Relaxed surfaces of OsSi2 (Cmce)

Miller indices refer to the conventional cell with roughly a = 10.2 Å, b = 8.1 Å, c = 8.2 Å. A slab's termination, or an adsorbate's site, needn't be the most stable one. Unless it was free, the lattice is the bulk crystal's, which may come from another functional.

A (110) slab (16 Os and 32 Si atoms), relaxed in RPBE:
48
Lattice="6.5646 0 0 0 8.3061 0 0 0 26.2265" pbc="T T F"
Si 6.448 1.822 7.426
Si 3.232 0.492 7.477
Si 3.576 4.631 7.653
Si 0.38 6.418 7.849
Os 2.08 2.619 7.98
Os 5.973 4.101 8.171
Os 5.385 8.258 8.544
Os 2.718 6.739 8.703
Si 4.408 2.279 8.755
Si 1.202 0.375 8.957
Si 1.517 4.652 9.279
Si 4.956 5.973 9.423
Si 2.371 2.283 10.382
Si 5.815 3.674 10.542
Si 6.089 7.815 10.853
Si 2.901 6.018 11.036
Os 4.618 1.519 11.124
Os 1.922 0.005 11.3
Os 1.377 4.152 11.723
Os 5.238 5.669 11.913
Si 0.394 1.862 11.963
Si 3.76 3.671 12.16
Si 4.043 7.821 12.504
Si 0.928 6.444 12.627
Si 4.918 1.862 13.599
Si 1.803 0.485 13.723
Si 2.085 4.635 14.067
Os 0.607 2.637 14.313
Si 5.452 6.444 14.264
Os 4.468 4.155 14.503
Os 3.923 8.301 14.926
Os 1.227 6.787 15.103
Si 2.944 2.288 15.19
Si 6.321 0.491 15.373
Si 0.03 4.632 15.685
Si 3.475 6.023 15.845
Si 0.89 2.333 16.803
Si 4.328 3.655 16.947
Si 4.643 7.931 17.269
Os 3.127 1.567 17.523
Si 1.437 6.027 17.472
Os 0.461 0.048 17.682
Os 6.437 4.205 18.055
Os 3.766 5.687 18.246
Si 5.466 1.888 18.377
Si 2.269 3.675 18.574
Si 2.613 7.814 18.75
Si 5.962 6.484 18.801

A (110) slab with CO added as an adsorbate (1 C, 1 O, 16 Os and 32 Si atoms), relaxed in RPBE with the first 24 atoms held:
50
Lattice="6.5646 0 0 0 8.3061 0 0 0 26.2265" pbc="T T F"
Si 3.232 0.492 6.227
Si 6.448 1.822 6.176
Si 3.576 4.631 6.403
Si 0.38 6.418 6.599
Os 2.08 2.619 6.73
Os 5.973 4.101 6.921
Os 5.385 8.258 7.294
Si 4.408 2.279 7.505
Os 2.718 6.739 7.453
Si 1.202 0.375 7.707
Si 1.517 4.652 8.029
Si 4.956 5.973 8.173
Si 2.371 2.283 9.132
Si 5.815 3.674 9.292
Si 6.089 7.815 9.603
Si 2.901 6.018 9.786
Os 4.618 1.519 9.874
Os 1.922 0.005 10.05
Os 1.377 4.152 10.473
Si 0.394 1.862 10.713
Os 5.238 5.669 10.663
Si 3.76 3.671 10.91
Si 4.043 7.821 11.254
Si 0.928 6.444 11.377
Si 4.919 1.862 12.346
Si 1.796 0.484 12.47
Si 2.088 4.634 12.813
Si 5.453 6.446 13.007
Os 0.605 2.639 13.08
Os 4.48 4.157 13.251
Os 3.912 8.303 13.667
Si 2.948 2.292 13.934
Os 1.227 6.784 13.853
Si 6.318 0.494 14.113
Si 0.033 4.632 14.45
Si 3.464 6.011 14.585
Si 0.912 2.327 15.58
Si 4.37 3.691 15.692
Si 4.62 7.88 15.968
Si 1.408 6.007 16.228
Os 3.161 1.574 16.276
Os 0.443 0.023 16.421
Os 6.453 4.144 17.004
Os 3.735 5.698 16.997
Si 5.456 1.804 17.07
Si 2.379 3.673 17.361
Si 2.605 7.813 17.497
Si 5.908 6.519 17.562
C 6.377 3.877 18.923
O 6.35 3.714 20.075

A (101) slab (24 Os and 48 Si atoms), relaxed in RPBE:
72
Lattice="8.1892 0 0 0 13.2025 0 0 0 23.1608" pbc="T T F"
Si 1.815 6.57 7.431
Si 6.374 13.171 7.431
Si 7.675 3.413 7.512
Si 0.515 10.014 7.512
Si 3.646 3.76 7.685
Si 4.543 10.362 7.685
Si 1.825 0.538 7.996
Os 5.607 2.209 8.005
Si 6.364 7.139 7.996
Os 2.582 8.81 8.005
Os 4.08 6.162 8.222
Os 4.109 12.763 8.222
Os 8.161 5.557 8.6
Os 0.028 12.159 8.6
Si 5.878 4.604 8.748
Si 2.312 11.205 8.748
Os 1.533 2.893 8.787
Os 6.657 9.494 8.787
Si 7.809 1.383 8.996
Si 0.38 7.985 8.996
Si 3.627 1.716 9.323
Si 4.563 8.318 9.323
Si 2.242 5.14 9.522
Si 5.947 11.741 9.522
Si 5.915 2.546 10.415
Si 2.274 9.147 10.415
Si 4.503 6.052 10.599
Si 3.686 12.653 10.599
Si 0.391 6.285 10.911
Si 7.798 12.886 10.911
Si 2.254 3.112 11.144
Si 5.935 9.713 11.144
Os 6.608 4.817 11.174
Os 1.581 11.418 11.174
Os 8.179 2.114 11.367
Os 0.011 8.715 11.367
Os 4.105 1.598 11.794
Os 4.084 8.199 11.794
Si 1.84 0.599 12.017
Os 2.513 5.496 11.987
Si 6.349 7.201 12.017
Os 5.676 12.097 11.987
Si 4.486 4.028 12.249
Si 3.703 10.629 12.249
Si 0.409 4.261 12.562
Si 7.781 10.863 12.562
Si 6.368 1.166 12.746
Si 1.821 7.767 12.746
Si 6.336 5.173 13.639
Si 1.853 11.774 13.639
Si 0.468 1.995 13.838
Si 7.721 8.597 13.838
Si 4.474 2.328 14.165
Si 3.715 8.929 14.165
Os 2.562 0.818 14.374
Si 1.783 5.709 14.413
Os 5.627 7.42 14.374
Si 6.406 12.31 14.413
Os 4.067 4.755 14.561
Os 4.122 11.357 14.561
Os 8.175 4.151 14.939
Os 0.014 10.752 14.939
Os 6.677 1.503 15.155
Si 2.269 3.173 15.165
Os 1.512 8.104 15.155
Si 5.92 9.775 15.165
Si 7.741 6.553 15.476
Si 0.448 13.154 15.476
Si 4.609 0.299 15.649
Si 3.58 6.9 15.649
Si 5.91 3.743 15.73
Si 2.279 10.344 15.73

A (101) slab with CO added as an adsorbate (1 C, 1 O, 24 Os and 48 Si atoms), relaxed in RPBE with the first 36 atoms held:
74
Lattice="8.1892 0 0 0 13.2025 0 0 0 23.1608" pbc="T T F"
Si 1.815 6.57 6.181
Si 6.374 13.171 6.181
Si 7.675 3.413 6.262
Si 0.515 10.014 6.262
Si 3.646 3.76 6.435
Si 4.543 10.362 6.435
Si 1.825 0.538 6.746
Si 6.364 7.139 6.746
Os 5.607 2.209 6.755
Os 2.582 8.81 6.755
Os 4.08 6.162 6.972
Os 4.109 12.763 6.972
Os 8.161 5.557 7.35
Os 0.028 12.159 7.35
Os 1.533 2.893 7.537
Si 5.878 4.604 7.498
Os 6.657 9.494 7.537
Si 2.312 11.205 7.498
Si 7.809 1.383 7.746
Si 0.38 7.985 7.746
Si 3.627 1.716 8.073
Si 4.563 8.318 8.073
Si 2.242 5.14 8.272
Si 5.947 11.741 8.272
Si 5.915 2.546 9.165
Si 2.274 9.147 9.165
Si 4.503 6.052 9.349
Si 3.686 12.653 9.349
Si 0.391 6.285 9.661
Si 7.798 12.886 9.661
Si 2.254 3.112 9.894
Os 6.608 4.817 9.924
Si 5.935 9.713 9.894
Os 1.581 11.418 9.924
Os 8.179 2.114 10.117
Os 0.011 8.715 10.117
Os 4.107 1.589 10.544
Os 4.086 8.195 10.534
Os 2.516 5.491 10.734
Si 1.838 0.595 10.761
Si 6.352 7.197 10.759
Os 5.685 12.091 10.759
Si 4.493 4.027 10.997
Si 3.694 10.633 10.993
Si 0.408 4.266 11.312
Si 7.785 10.856 11.323
Si 6.368 1.169 11.504
Si 1.808 7.749 11.49
Si 6.341 5.182 12.395
Si 1.799 11.762 12.433
Si 0.452 2.013 12.576
Si 7.754 8.614 12.608
Si 4.47 2.324 12.911
Si 3.667 8.892 12.869
Os 2.541 0.809 13.117
Os 5.631 7.452 13.113
Si 1.796 5.698 13.165
Si 6.384 12.316 13.179
Os 4.074 4.748 13.307
Os 4.101 11.34 13.311
Os 8.18 4.157 13.688
Si 5.852 9.756 13.839
Os 6.667 1.483 13.924
Si 2.268 3.171 13.912
Os 1.529 8.072 13.911
Os 8.159 10.77 13.938
Si 7.738 6.557 14.243
Si 0.468 0.054 14.253
Si 4.589 0.3 14.404
Si 3.603 6.882 14.422
Si 5.916 3.739 14.475
Si 2.33 10.269 14.497
C 7.811 10.703 15.83
O 7.601 10.694 16.976
